Relaxed crystal structures

Ba4Zr3S10 (P21/c), relaxed in r2SCAN+rVV10:
{"group": "P2_1/c", "cell": {"a": 18.098, "b": 7.119, "c": 7.033, "beta": 101.39}, "sites": [["Ba", "4e", 0.1391, 0.501, 0.0376], ["Ba", "4e", 0.4018, 0.5129, 0.2037], ["Zr", "2a", 0, 0, 0], ["Zr", "4e", 0.2845, 0.0004, 0.1373], ["S", "4e", 0.2931, 0.2393, 0.4029], ["S", "4e", 0.7354, 0.2643, 0.6378], ["S", "4e", 0.9831, 0.2875, 0.7802], ["S", "4e", 0.1406, 0.0567, 0.0727], ["S", "4e", 0.4252, 0.9575, 0.2095]]}
